Relaxed point defects in Al2BiAs (I-42d)

Each is one defect in a periodic cell, named by the atoms that it adds and removes. Nearby atoms may have rearranged, and its site needn't be the most stable one. Unless it was free, the lattice is the bulk crystal's, which may come from another functional.

Se in place of one Bi atom (Al24As12Bi11Se, atomic moments summing to 0.3 μB), relaxed in HSE06:
48
Lattice="3.0114 -9.0343 -5.9771 3.0114 9.0343 -5.9771 9.0343 -3.0114 5.9771" pbc="T T T"
Bi 6.046 -2.982 -8.98
Bi 5.989 3.009 -8.992
Al 4.499 -4.708 -7.493
Al 4.509 1.307 -7.453
Al 7.527 -1.278 -7.447
As 5.973 -6.058 -6.011
Bi 9.017 -3.017 -5.964
As 6 0.002 -5.96
As 12.011 0.016 -5.989
Bi 3.008 3.025 -5.958
Al 4.619 -7.564 -4.555
Al 7.277 -4.545 -4.486
Al 13.434 -4.467 -4.536
Al 4.687 -1.505 -4.463
Al 10.738 -1.485 -4.478
Al 7.312 1.512 -4.474
Al 4.752 4.523 -4.474
As 5.962 -9.034 -3.047
Bi 9.025 -6.031 -3.002
As 6.011 -3.006 -3.003
As 12.095 -2.993 -3.042
Bi 9.036 0.015 -2.973
As 6.031 3.019 -2.976
Bi 2.963 -0.008 -2.941
Al 7.485 -7.739 -1.516
Al 4.52 -4.304 -1.506
Al 10.566 -4.305 -1.54
Al 7.526 -1.716 -1.493
Al 4.516 1.714 -1.497
Al 10.552 1.738 -1.482
Al 7.538 4.325 -1.481
Al 10.583 -10.332 -1.366
Al 1.467 -1.683 -1.353
Se 12.036 -12.036 -0.008
Bi 6.008 -6.02 -0.013
Bi 12.025 -6.021 -0.007
As 3.034 -3.016 0.008
As 9.052 -3.018 -0.032
Bi 6.031 0.011 0.003
As 9.069 3.047 0.009
Al 10.284 -7.497 1.503
Al 7.746 -4.513 1.483
Al 4.333 -1.509 1.52
Al 10.316 -1.509 1.499
Al 7.761 1.507 1.512
As 9.04 -5.967 3.031
Bi 6.077 -2.994 3.034
As 9.023 -0.03 3.013

Se in place of one Bi atom (Al24As12Bi11Se, charge -1), loosely relaxed in HSE06:
48
Lattice="3.0114 -9.0343 -5.9771 3.0114 9.0343 -5.9771 9.0343 -3.0114 5.9771" pbc="T T T"
Bi 6.081 -3.025 -8.925
Al 4.477 1.29 -7.514
Al 4.495 -4.69 -7.448
Al 7.511 -1.257 -7.438
Al 3.74 6.821 -6.694
As 6.03 -6.018 -6.019
Bi 3.021 -2.951 -5.967
Bi 9.047 -2.977 -5.968
As 5.978 0.029 -5.966
Bi 3.025 3.042 -5.969
As 6.015 6.013 -5.909
Al 13.788 -4.683 -4.895
Al 4.628 -7.406 -4.529
Al 7.292 -4.488 -4.495
Al 10.836 -1.544 -4.456
Al 7.349 1.48 -4.479
Al 4.635 -1.379 -4.377
Al 4.8 4.465 -4.411
As 12.258 -3.122 -3.176
As 5.929 -8.98 -3.045
Bi 9.033 -5.977 -2.996
Bi 2.95 -5.946 -2.976
As 6.008 -2.96 -3.003
Bi 9.083 -0.035 -2.993
As 6.06 2.945 -2.949
Bi 2.789 -0.186 -2.734
Al 10.652 -4.251 -1.595
Al 4.447 1.637 -1.575
Al 7.474 -7.683 -1.531
Al 4.49 -4.239 -1.506
Al 7.543 -1.71 -1.483
Al 10.532 1.759 -1.502
Al 7.518 4.318 -1.487
Al 10.578 -10.236 -1.446
Se 12.012 -11.64 0.013
As 8.993 -8.992 -0.026
Bi 5.997 -5.967 -0.005
As 9.115 -2.987 -0.043
Bi 5.998 0.007 -0.005
As 8.998 3.005 -0.022
Al 10.29 -7.46 1.458
Al 7.779 -4.469 1.458
Al 4.3 -1.489 1.539
Al 7.715 1.515 1.501
Al 10.422 -1.548 1.563
As 9.016 -5.978 2.968
Bi 6.08 -2.988 3.038
As 9.059 0.02 2.975

Si in place of one Al atom (Al23As12Bi12Si, charge -1), loosely relaxed in r2SCAN:
48
Lattice="3.0114 -9.0343 -5.9771 3.0114 9.0343 -5.9771 9.0343 -3.0114 5.9771" pbc="T T T"
Bi 5.974 -3.004 -9.003
Bi 5.975 3.018 -8.992
Al 4.484 -4.776 -7.543
Al 7.518 -1.316 -7.475
Al 4.499 1.244 -7.504
As 6.004 -6.07 -6.093
As 12.047 -0.051 -5.976
As 6.004 -0.021 -5.996
As 5.97 6.051 -5.983
Bi 8.937 -3.095 -5.922
Bi 3.162 -8.875 -5.782
Al 13.364 -4.467 -4.613
Al 10.718 -1.552 -4.519
Al 4.728 -1.538 -4.498
Al 7.301 1.504 -4.513
Al 4.706 4.529 -4.493
Al 7.183 -4.719 -4.349
Si 5.501 -6.694 -3.761
As 6.006 -8.988 -2.996
Bi 9.121 -6.094 -2.993
As 5.989 -3.024 -2.985
As 12.032 -3.043 -3.035
Bi 2.979 -0.072 -3.01
Bi 9.014 -0.022 -3.025
As 6.007 3.007 -3.031
Bi 8.986 6.044 -2.994
Al 4.506 1.676 -1.574
Al 7.568 -7.784 -1.491
Al 4.439 -4.277 -1.497
Al 10.554 -4.321 -1.515
Al 7.511 -1.737 -1.51
Al 10.518 1.714 -1.547
Al 7.482 4.305 -1.498
Al 10.583 -10.427 -1.439
Al 1.373 -1.664 -1.418
Bi 5.998 -6.026 -0.054
As 9.03 3.002 -0.052
Bi 12.054 -6.056 -0.032
As 9.023 -3.041 -0.038
Bi 6.021 0.005 -0.029
Bi 12.041 -0.006 -0.047
Al 10.281 -7.508 1.451
Al 7.689 -4.509 1.474
Al 4.263 -1.466 1.465
Al 10.336 -1.545 1.461
Al 7.793 1.471 1.456
As 9.012 -0.075 2.947
As 9.004 -6.007 2.962

Si in place of one Al atom (Al23As12Bi12Si, charge -3), loosely relaxed in r2SCAN:
48
Lattice="3.0114 -9.0343 -5.9771 3.0114 9.0343 -5.9771 9.0343 -3.0114 5.9771" pbc="T T T"
Bi 5.944 -3.004 -8.941
Al 7.516 -1.283 -7.459
Al 4.493 1.366 -7.523
Al 4.439 -4.788 -7.446
As 6.061 -6.059 -6.051
As 5.97 0.014 -6.004
Bi 8.965 -3.049 -5.89
Bi 3.131 -8.826 -5.778
Bi 2.961 -3.11 -5.831
Al 13.365 -4.445 -4.571
Al 4.752 -1.552 -4.49
Al 10.774 -1.491 -4.488
Al 7.317 1.519 -4.54
Al 4.698 4.568 -4.469
Al 7.293 -4.763 -4.302
Si 5.751 -6.732 -3.698
Bi 3.011 -6.151 -3.226
As 6.021 -9.04 -3.037
As 6.027 -3.05 -2.977
As 12.053 -3.002 -2.998
Bi 3.013 -0.062 -2.99
Bi 9.014 0.005 -3.013
As 6.027 3.022 -3.042
Bi 8.975 6.04 -3.027
Bi 9.261 -6.022 -2.917
Al 7.607 -7.774 -1.607
Al 4.366 -4.357 -1.607
Al 4.533 1.709 -1.552
Al 7.528 -1.738 -1.493
Al 10.512 1.755 -1.521
Al 7.478 4.335 -1.487
Al 10.526 -10.398 -1.446
Al 10.7 -4.3 -1.405
Al 1.352 -1.635 -1.407
Bi 6.004 -6.037 -0.135
As 2.952 -3.004 -0.054
As 9.009 -9.037 -0.038
As 9.066 -3.02 -0.024
Bi 6.036 0.018 -0.003
Bi 12.023 0.024 -0.003
As 9.022 3.036 -0.031
Al 7.667 -4.495 1.427
Al 4.258 -1.494 1.445
Al 10.344 -1.521 1.509
Al 7.814 1.501 1.49
Al 10.11 -7.6 1.668
As 8.916 -5.909 2.977
As 8.989 -0.065 2.97

Si in place of one Al atom (Al23As12Bi12Si, charge -2, atomic moments summing to 0.3 μB), loosely relaxed in r2SCAN:
48
Lattice="3.0114 -9.0343 -5.9771 3.0114 9.0343 -5.9771 9.0343 -3.0114 5.9771" pbc="T T T"
Bi 5.962 -3.005 -8.98
Al 4.464 -4.787 -7.507
Al 7.527 -1.299 -7.479
Al 4.489 1.294 -7.509
As 6.028 -6.072 -6.085
As 5.99 -0.007 -6.009
As 12.039 -0.03 -5.985
As 5.965 6.033 -6.012
Bi 2.995 -3.072 -5.944
Bi 8.944 -3.079 -5.909
Bi 3.155 -8.858 -5.783
Al 13.365 -4.458 -4.601
Al 4.738 -1.543 -4.503
Al 10.739 -1.531 -4.512
Al 7.308 1.508 -4.53
Al 4.699 4.54 -4.489
Al 7.216 -4.744 -4.335
Si 5.606 -6.72 -3.732
Bi 2.952 -6.077 -3.133
As 6.033 -9.022 -3.024
Bi 9.172 -6.07 -2.975
As 5.992 -3.042 -2.987
As 12.037 -3.028 -3.023
Bi 2.989 -0.073 -3.009
Bi 9.011 -0.018 -3.023
As 6.015 3.01 -3.04
Bi 8.981 6.037 -3.01
Al 4.384 -4.331 -1.565
Al 4.515 1.683 -1.571
Al 7.587 -7.79 -1.535
Al 10.606 -4.318 -1.481
Al 7.508 -1.746 -1.51
Al 10.512 1.726 -1.54
Al 7.48 4.315 -1.496
Al 10.556 -10.421 -1.438
Al 1.36 -1.656 -1.417
Bi 5.996 -6.031 -0.096
As 9.035 -3.038 -0.04
Bi 6.023 0.002 -0.022
Bi 12.023 -0.002 -0.027
As 9.026 3.013 -0.045
Al 10.205 -7.516 1.533
Al 7.672 -4.503 1.451
Al 4.264 -1.495 1.454
Al 10.33 -1.54 1.479
Al 7.801 1.476 1.465
As 8.952 -5.961 2.963
As 8.995 -0.076 2.957

Si in place of one Al atom (Al23As12Bi12Si, charge -1), relaxed in HSE06:
48
Lattice="3.0114 -9.0343 -5.9771 3.0114 9.0343 -5.9771 9.0343 -3.0114 5.9771" pbc="T T T"
Bi 5.97 -2.998 -9.005
Bi 5.979 3.006 -9.002
Al 4.487 -4.772 -7.542
Al 7.521 -1.32 -7.48
Al 4.498 1.248 -7.506
As 6.002 -6.071 -6.081
As 12.053 -0.055 -5.988
As 6.01 -0.018 -5.999
As 5.965 6.048 -5.994
Bi 8.938 -3.088 -5.918
Bi 3.189 -8.849 -5.754
Al 13.376 -4.461 -4.627
Al 10.719 -1.551 -4.524
Al 4.724 -1.532 -4.5
Al 7.31 1.504 -4.509
Al 4.699 4.533 -4.492
Al 7.192 -4.714 -4.348
Si 5.491 -6.697 -3.759
As 6.001 -8.985 -3.006
Bi 9.115 -6.093 -2.991
As 5.989 -3.022 -2.986
As 12.035 -3.048 -3.04
Bi 2.975 -0.075 -3.005
Bi 9.017 -0.027 -3.024
As 6.004 3.008 -3.029
Bi 8.983 6.04 -3.001
Al 4.5 1.672 -1.572
Al 7.562 -7.778 -1.493
Al 4.443 -4.288 -1.502
Al 10.556 -4.324 -1.513
Al 7.51 -1.73 -1.507
Al 10.519 1.709 -1.545
Al 7.479 4.315 -1.496
Al 10.588 -10.451 -1.437
Al 1.358 -1.652 -1.412
Bi 5.997 -6.027 -0.058
As 9.026 3.001 -0.05
Bi 12.057 -6.056 -0.03
As 9.024 -3.038 -0.032
Bi 6.01 0.004 -0.027
Bi 12.044 -0.003 -0.046
Al 10.29 -7.519 1.447
Al 7.687 -4.515 1.475
Al 4.259 -1.474 1.461
Al 10.341 -1.539 1.466
Al 7.779 1.469 1.455
As 9.012 -6.014 2.96
As 9.004 -0.073 2.953

Si in place of one Al atom (Al23As12Bi12Si, charge -3), loosely relaxed in HSE06:
48
Lattice="3.0114 -9.0343 -5.9771 3.0114 9.0343 -5.9771 9.0343 -3.0114 5.9771" pbc="T T T"
Bi 5.937 -2.995 -8.947
Al 7.521 -1.29 -7.462
Al 4.491 1.375 -7.529
Al 4.434 -4.777 -7.449
As 6.053 -6.058 -6.054
As 5.972 0.018 -6.014
Bi 8.962 -3.045 -5.878
Bi 2.96 -3.113 -5.822
Bi 3.174 -8.794 -5.729
Al 13.376 -4.439 -4.59
Al 4.751 -1.551 -4.496
Al 10.776 -1.492 -4.498
Al 7.324 1.515 -4.541
Al 4.693 4.576 -4.468
Al 7.295 -4.768 -4.304
Si 5.736 -6.738 -3.713
Bi 3.016 -6.167 -3.24
As 6.02 -9.03 -3.037
As 6.024 -3.056 -2.98
As 12.059 -3.004 -3.006
Bi 3.012 -0.075 -2.986
Bi 9.019 -0.003 -3.013
As 6.027 3.021 -3.043
Bi 9.256 -6.019 -2.911
Al 7.605 -7.767 -1.599
Al 4.356 -4.369 -1.62
Al 7.523 -1.737 -1.491
Al 4.529 1.704 -1.55
Al 10.519 1.752 -1.522
Al 7.473 4.348 -1.484
Al 10.537 -10.428 -1.434
Al 10.712 -4.305 -1.402
Al 1.336 -1.617 -1.393
Bi 5.998 -6.029 -0.141
As 2.948 -3.001 -0.064
As 9.027 -9.038 -0.04
As 9.069 -3.022 -0.023
Bi 6.025 0.013 0.004
Bi 12.023 0.025 0.003
As 9.017 3.031 -0.034
Al 7.664 -4.497 1.431
Al 4.25 -1.494 1.445
Al 10.347 -1.521 1.518
Al 7.801 1.499 1.488
Al 10.128 -7.604 1.668
Bi 5.957 -2.99 2.94
As 8.93 -5.913 2.973
As 8.974 -0.066 2.976

Si in place of one Al atom (Al23As12Bi12Si, charge -2, atomic moments summing to 0.3 μB), loosely relaxed in HSE06:
48
Lattice="3.0114 -9.0343 -5.9771 3.0114 9.0343 -5.9771 9.0343 -3.0114 5.9771" pbc="T T T"
Bi 5.951 -2.996 -8.983
Al 4.463 -4.782 -7.507
Al 7.533 -1.309 -7.484
Al 4.485 1.301 -7.512
As 6.027 -6.074 -6.084
As 6 -0.005 -6.02
As 12.053 -0.037 -5.993
As 5.956 6.037 -6.025
Bi 2.997 -3.073 -5.942
Bi 8.94 -3.072 -5.897
Bi 3.196 -8.811 -5.724
Al 13.378 -4.452 -4.622
Al 4.737 -1.538 -4.51
Al 10.742 -1.533 -4.517
Al 7.318 1.507 -4.531
Al 4.694 4.551 -4.484
Al 7.222 -4.748 -4.333
Si 5.594 -6.729 -3.748
Bi 2.962 -6.103 -3.142
As 6.029 -9.014 -3.027
Bi 9.166 -6.071 -2.966
As 5.993 -3.041 -2.992
As 12.046 -3.034 -3.031
Bi 2.986 -0.084 -3.004
Bi 9.012 -0.025 -3.025
As 6.015 3.009 -3.041
Bi 8.971 6.041 -3.02
Al 4.38 -4.336 -1.574
Al 4.514 1.677 -1.571
Al 7.584 -7.787 -1.532
Al 10.615 -4.319 -1.477
Al 7.507 -1.742 -1.506
Al 10.514 1.724 -1.54
Al 7.471 4.329 -1.492
Al 10.566 -10.451 -1.43
Al 1.337 -1.636 -1.403
Bi 5.99 -6.029 -0.113
As 9.036 -3.039 -0.032
Bi 6.01 -0.002 -0.016
Bi 12.026 0.008 -0.02
As 9.017 3.009 -0.047
Al 4.253 -1.497 1.45
Al 10.221 -7.53 1.532
Al 7.665 -4.51 1.456
Al 10.335 -1.536 1.487
Al 7.784 1.473 1.464
As 8.967 -5.968 2.959
As 8.982 -0.076 2.963

Mn in place of one Al atom (Al23As12Bi12Mn, charge +4, atomic moments summing to 2.4 μB), loosely relaxed in r2SCAN:
48
Lattice="3.0114 -9.0343 -5.9771 3.0114 9.0343 -5.9771 9.0343 -3.0114 5.9771" pbc="T T T"
Bi 6.036 0.062 -11.877
Bi 6.052 -3.034 -8.977
Bi 5.987 2.995 -8.994
As 9.028 -0.081 -8.906
Al 4.482 -4.709 -7.521
Al 4.5 1.227 -7.499
Al 7.503 -1.334 -7.444
As 5.976 -6.01 -6.04
Bi 9.064 -3.05 -5.969
As 6.026 0.001 -5.988
Bi 3.05 2.982 -5.979
As 12.024 0.03 -5.927
Al 7.249 -4.545 -4.522
Al 13.325 -4.529 -4.456
Al 4.72 -1.489 -4.526
Al 10.765 -1.517 -4.487
Al 7.326 1.503 -4.522
Al 4.776 4.521 -4.526
Mn 4.882 -7.514 -4.429
Bi 8.994 -6.017 -2.991
As 6.018 -2.992 -3.04
As 12.018 -3.044 -2.985
Bi 3.021 0.036 -3.009
Bi 9.023 -0.013 -2.966
As 6.054 3.023 -3.008
As 12.039 3.045 -2.904
Bi 9.045 6.036 -2.916
Al 4.545 -4.286 -1.554
Al 10.532 -10.258 -1.462
Al 7.517 -7.772 -1.507
Al 10.489 -4.286 -1.509
Al 1.556 -1.681 -1.481
Al 7.505 -1.739 -1.517
Al 10.525 1.716 -1.486
Al 4.518 1.766 -1.546
Al 7.569 4.242 -1.499
Bi 6.033 -5.991 0.005
Bi 12.021 -6.008 -0.017
As 3.049 -3.016 -0.016
As 8.99 -3.014 0.016
Bi 6.01 0.026 -0.022
As 9.043 2.992 0.039
Al 10.282 -7.451 1.492
Al 7.757 -4.523 1.514
Al 4.322 -1.501 1.476
Al 10.277 -1.495 1.458
Al 7.739 1.487 1.492
As 9.017 -0.008 2.991

Mn in place of one Al atom (Al23As12Bi12Mn, charge +2, atomic moments summing to 2.4 μB), loosely relaxed in r2SCAN:
48
Lattice="3.0114 -9.0343 -5.9771 3.0114 9.0343 -5.9771 9.0343 -3.0114 5.9771" pbc="T T T"
Bi 6.038 -3.014 -8.973
Bi 5.994 3.004 -8.986
As 9.021 -0.068 -8.914
Al 4.479 -4.721 -7.518
Al 4.49 1.241 -7.477
Al 7.509 -1.329 -7.427
As 5.97 -6.013 -6.008
Bi 9.039 -3.063 -5.959
As 6.021 0.002 -5.977
As 12.038 0.004 -5.959
Bi 3.037 3.025 -5.999
Bi 9.036 3.012 -5.961
As 6.033 6.017 -5.965
Bi 3.012 -8.985 -5.941
Al 7.266 -4.538 -4.471
Al 13.311 -4.529 -4.465
Al 4.729 -1.504 -4.489
Al 10.737 -1.508 -4.481
Al 7.303 1.504 -4.479
Al 4.751 4.508 -4.484
Mn 4.843 -7.522 -4.431
Bi 9.031 -6.037 -2.994
As 6.021 -3.003 -2.996
As 12.024 -3.033 -2.995
Bi 3.013 0.018 -3.007
Bi 9.038 0.007 -2.992
As 6.02 3.006 -2.989
Bi 9.059 6.016 -2.959
Al 10.532 -10.257 -1.507
Al 7.516 -7.749 -1.496
Al 4.541 -4.29 -1.5
Al 10.505 -4.297 -1.505
Al 1.559 -1.706 -1.482
Al 7.527 -1.712 -1.504
Al 4.502 1.731 -1.51
Al 10.545 1.724 -1.506
Al 7.525 4.285 -1.501
Bi 12.047 -6.018 -0.017
As 9.028 -3.002 -0.018
Bi 6.018 0.011 -0.016
As 9.052 3.011 -0.018
Al 10.287 -7.477 1.471
Al 7.771 -4.503 1.48
Al 4.313 -1.49 1.481
Al 10.325 -1.51 1.464
Al 7.744 1.52 1.469
As 9.033 -0.002 2.948
As 9.042 -5.986 3.024

Mn in place of one Al atom (Al23As12Bi12Mn, atomic moments summing to 3.7 μB), loosely relaxed in r2SCAN:
48
Lattice="3.0114 -9.0343 -5.9771 3.0114 9.0343 -5.9771 9.0343 -3.0114 5.9771" pbc="T T T"
Bi 6.012 -2.984 -8.996
Bi 6.012 2.984 -8.955
As 9.037 -0.037 -8.855
Al 4.528 -4.711 -7.514
Al 4.511 1.252 -7.47
Al 7.522 -1.332 -7.426
As 6.023 -5.976 -6.023
As 6.009 -0.019 -5.958
As 12.08 -0.02 -5.959
Bi 3.021 -8.979 -5.921
Bi 9.048 -3.034 -5.948
Mn 4.884 -7.531 -4.459
Al 7.3 -4.527 -4.492
Al 13.322 -4.504 -4.533
Al 4.712 -1.509 -4.466
Al 10.766 -1.506 -4.479
Al 7.31 1.505 -4.491
Al 4.729 4.532 -4.491
Bi 9.015 -6.044 -2.983
As 6.016 -3.015 -2.993
As 12.034 -3.03 -2.995
Bi 2.989 0.007 -2.977
Bi 9.025 -0.007 -2.997
As 6.023 3.023 -3.016
Al 10.561 -10.328 -1.504
Al 7.554 -7.776 -1.455
Al 4.522 -4.307 -1.498
Al 10.52 -4.307 -1.506
Al 1.464 -1.7 -1.475
Al 7.509 -1.718 -1.494
Al 10.533 1.721 -1.517
Al 4.507 1.762 -1.52
Al 7.521 4.309 -1.51
Bi 6.031 -6.025 0.003
Bi 12.048 -6.015 -0.02
As 2.993 -3.008 -0.014
As 9.025 -3.009 -0.014
Bi 5.994 0.019 -0.01
Bi 12.05 0.012 -0.019
As 9.024 3.003 -0.025
Al 10.344 -7.524 1.483
Al 7.744 -4.509 1.482
Al 4.263 -1.48 1.49
Al 10.321 -1.505 1.481
Al 7.733 1.513 1.48
As 9.034 -6.018 2.98
Bi 6.024 -2.995 2.985
As 9.03 0.012 2.965

Mn in place of one Al atom (Al23As12Bi12Mn, charge -2, atomic moments summing to 4.1 μB), loosely relaxed in r2SCAN:
48
Lattice="3.0114 -9.0343 -5.9771 3.0114 9.0343 -5.9771 9.0343 -3.0114 5.9771" pbc="T T T"
Bi 6.016 -2.967 -8.987
As 9.057 -0.034 -8.899
Al 4.525 -4.703 -7.504
Al 4.536 1.316 -7.477
Al 7.555 -1.294 -7.432
As 6.058 -5.962 -6.08
Bi 9.042 -3.034 -5.952
As 6.015 -0.005 -5.98
As 12.083 -0.025 -5.951
As 5.991 6.046 -5.982
Bi 3.014 -8.995 -5.941
Mn 4.911 -7.525 -4.515
Al 7.279 -4.54 -4.484
Al 13.318 -4.49 -4.514
Al 4.719 -1.495 -4.475
Al 10.769 -1.516 -4.47
Al 7.323 1.51 -4.505
Al 4.712 4.534 -4.49
Bi 3.066 -6.065 -3.02
Bi 9.007 -6.047 -2.979
As 5.996 -3.016 -2.994
As 12.04 -3.017 -2.975
Bi 2.993 0.006 -2.979
Bi 9.024 -0.008 -2.995
As 6.041 3.028 -3.04
As 12.032 3.006 -3
Al 10.555 -10.343 -1.487
Al 4.463 -4.299 -1.49
Al 10.528 -4.311 -1.492
Al 1.438 -1.7 -1.462
Al 7.497 -1.726 -1.487
Al 10.523 1.731 -1.494
Al 4.532 1.774 -1.531
Al 7.529 4.306 -1.504
Al 7.54 -7.809 -1.447
Bi 6.029 -6.021 -0.033
Bi 12.035 -6.028 -0.001
As 9.021 -3.016 -0.014
Bi 5.988 0.012 -0.013
Bi 12.026 0 -0.015
As 9.017 3.008 -0.013
Al 7.744 -4.534 1.486
Al 4.266 -1.498 1.53
Al 10.304 -1.504 1.497
Al 7.729 1.508 1.49
Al 10.349 -7.556 1.552
Bi 6.033 -3.011 2.964
As 9.021 0.01 2.975

Mn in place of one Al atom (Al23As12Bi12Mn, charge -1, atomic moments summing to 4.4 μB), loosely relaxed in r2SCAN:
48
Lattice="3.0114 -9.0343 -5.9771 3.0114 9.0343 -5.9771 9.0343 -3.0114 5.9771" pbc="T T T"
Bi 6.011 -2.979 -8.991
As 9.074 -0.065 -8.891
Al 4.523 -4.706 -7.502
Al 4.523 1.314 -7.484
Al 7.541 -1.313 -7.445
As 6.051 -5.968 -6.059
Bi 9.047 -3.024 -5.951
As 6.015 -0.003 -5.984
As 12.077 -0.008 -5.95
Bi 3.027 -8.995 -5.928
Mn 4.9 -7.523 -4.469
Al 7.294 -4.526 -4.498
Al 13.323 -4.493 -4.525
Al 4.715 -1.496 -4.485
Al 10.769 -1.505 -4.475
Al 7.323 1.509 -4.509
Al 4.72 4.534 -4.492
Bi 3.029 -6.044 -3.022
Bi 9.01 -6.039 -2.984
As 6.001 -3.017 -3
As 12.041 -3.018 -2.984
Bi 2.995 0 -2.977
Bi 9.025 -0.004 -2.992
As 6.039 3.023 -3.029
As 12.029 3.019 -2.99
Al 10.556 -10.343 -1.479
Al 7.546 -7.795 -1.467
Al 4.467 -4.305 -1.511
Al 10.525 -4.304 -1.5
Al 1.452 -1.7 -1.462
Al 7.499 -1.722 -1.496
Al 10.53 1.724 -1.497
Al 4.523 1.765 -1.528
Al 7.526 4.307 -1.504
Bi 6.027 -6.02 -0.033
Bi 12.03 -6.024 -0.003
As 2.996 -2.999 -0.004
As 9.019 -3.01 -0.01
Bi 5.986 0.005 -0.009
Bi 12.032 -0.002 -0.001
As 9.016 3.003 -0.01
Al 10.333 -7.533 1.541
Al 7.736 -4.525 1.485
Al 4.287 -1.519 1.524
Al 10.309 -1.504 1.499
Al 7.723 1.503 1.487
Bi 6.039 -3.014 2.983
As 9.017 0.008 2.981

Mn in place of one Al atom (Al23As12Bi12Mn, charge +1, atomic moments summing to 3 μB), loosely relaxed in r2SCAN:
48
Lattice="3.0114 -9.0343 -5.9771 3.0114 9.0343 -5.9771 9.0343 -3.0114 5.9771" pbc="T T T"
Bi 5.999 0.021 -11.874
Bi 6.023 -3.007 -8.983
Bi 5.98 2.98 -8.989
As 9.017 -0.064 -8.922
Al 4.52 -4.72 -7.489
Al 4.495 1.236 -7.48
Al 7.504 -1.318 -7.442
As 6.036 -5.974 -5.977
Bi 3.019 -2.995 -5.993
Bi 9.06 -3.022 -5.97
As 6.007 -0.007 -5.966
Bi 3.028 3.02 -6.002
Bi 9.036 3.005 -5.973
As 6.026 6 -5.986
Mn 4.839 -7.529 -4.48
Al 7.314 -4.488 -4.489
Al 13.281 -4.539 -4.501
Al 4.716 -1.5 -4.464
Al 10.755 -1.487 -4.49
Al 7.305 1.506 -4.486
Al 4.74 4.511 -4.486
Bi 9.033 -6.028 -2.998
As 6.024 -3 -2.995
As 12.014 -3.028 -3.004
Bi 3.003 0.025 -2.971
Bi 9.028 0.003 -2.998
As 6.025 3.014 -2.996
Al 10.539 -10.285 -1.491
Al 7.519 -7.747 -1.511
Al 4.54 -4.317 -1.523
Al 10.514 -4.299 -1.501
Al 1.519 -1.707 -1.465
Al 7.522 -1.712 -1.498
Al 10.541 1.717 -1.515
Al 4.512 1.758 -1.493
Al 7.527 4.294 -1.502
As 9.039 -9.016 0.001
As 9.027 -3.002 -0.014
Bi 6.011 0.006 -0.005
As 9.025 2.979 -0.016
Al 10.312 -7.484 1.471
Al 7.756 -4.509 1.474
Al 4.296 -1.509 1.476
Al 10.329 -1.512 1.477
Al 7.736 1.494 1.495
As 9.037 -5.99 3.008
Bi 6.051 -3.014 3.01
As 9.05 -0.007 2.984

Mn in place of one Al atom (Al23As12Bi12Mn, charge +1, atomic moments summing to 3.1 μB), relaxed in HSE06:
48
Lattice="3.0114 -9.0343 -5.9771 3.0114 9.0343 -5.9771 9.0343 -3.0114 5.9771" pbc="T T T"
Bi 6.021 -2.996 -8.998
Bi 5.944 2.991 -8.962
As 9.038 -0.091 -8.889
Al 4.517 -4.698 -7.499
Al 4.489 1.236 -7.465
Al 7.504 -1.335 -7.433
As 6.053 -5.946 -6.015
Bi 3.017 -2.993 -5.987
Bi 9.065 -3.021 -5.955
As 6.01 -0.011 -5.964
Bi 3.021 3.025 -5.988
Bi 9.038 3.009 -5.973
As 6.025 6.005 -5.988
Bi 15 -3.002 -5.911
Mn 4.855 -7.528 -4.487
Al 7.32 -4.492 -4.49
Al 13.275 -4.542 -4.507
Al 4.711 -1.501 -4.462
Al 10.756 -1.483 -4.487
Al 7.316 1.505 -4.489
Al 4.736 4.514 -4.484
Bi 9.029 -6.032 -2.997
As 6.025 -3.003 -2.996
As 12.018 -3.026 -3.004
Bi 3.005 0.022 -2.972
Bi 9.027 -0.001 -3
As 6.032 3.012 -3.002
Al 10.536 -10.277 -1.5
Al 7.524 -7.744 -1.503
Al 4.538 -4.325 -1.522
Al 10.521 -4.31 -1.504
Al 1.515 -1.698 -1.466
Al 7.519 -1.705 -1.494
Al 10.545 1.708 -1.518
Al 4.517 1.755 -1.499
Al 7.524 4.302 -1.5
As 9.044 -9.015 0.003
As 9.032 -3.005 -0.022
Bi 6.004 0.007 -0.001
As 9.021 2.97 -0.023
Al 10.32 -7.489 1.473
Al 7.759 -4.508 1.473
Al 4.298 -1.51 1.481
Al 10.329 -1.516 1.482
Al 7.724 1.496 1.492
As 9.042 -5.992 3.004
Bi 6.056 -3.019 3.008
As 9.049 0.002 2.979

Mn in place of one Al atom (Al23As12Bi12Mn, atomic moments summing to 3.8 μB), relaxed in HSE06:
48
Lattice="3.0114 -9.0343 -5.9771 3.0114 9.0343 -5.9771 9.0343 -3.0114 5.9771" pbc="T T T"
Bi 6.011 0.058 -11.898
Bi 6.009 -2.977 -9.007
Bi 5.971 2.995 -8.934
As 9.058 -0.053 -8.839
Al 4.528 -4.697 -7.517
Al 4.498 1.247 -7.46
Al 7.53 -1.347 -7.427
As 6.037 -5.954 -6.042
As 6.014 -0.022 -5.963
Bi 9.054 -3.031 -5.934
Mn 4.885 -7.534 -4.463
Al 7.312 -4.525 -4.492
Al 13.32 -4.51 -4.539
Al 4.706 -1.507 -4.466
Al 10.768 -1.5 -4.479
Al 7.316 1.504 -4.491
Al 4.728 4.534 -4.489
Bi 9.013 -6.046 -2.988
As 6.017 -3.014 -2.996
As 12.033 -3.032 -3
Bi 2.992 0.01 -2.976
Bi 9.025 -0.012 -2.998
As 6.028 3.023 -3.016
Al 10.559 -10.336 -1.513
Al 7.562 -7.772 -1.453
Al 4.527 -4.316 -1.5
Al 10.523 -4.319 -1.509
Al 1.463 -1.686 -1.472
Al 7.503 -1.708 -1.49
Al 10.535 1.714 -1.52
Al 4.512 1.758 -1.519
Al 7.522 4.316 -1.505
As 9.076 -9.054 0.013
Bi 6.033 -6.029 0.003
Bi 12.047 -6.015 -0.015
As 2.993 -3.005 -0.018
As 9.027 -3.01 -0.023
Bi 5.986 0.02 -0.006
Bi 12.045 0.016 -0.01
As 9.018 2.992 -0.027
Al 10.341 -7.521 1.482
Al 7.741 -4.504 1.482
Al 4.273 -1.488 1.495
Al 10.322 -1.51 1.483
Al 7.722 1.508 1.482
As 9.036 -6.011 2.98
Bi 6.024 -3.001 2.978
As 9.033 0.016 2.963
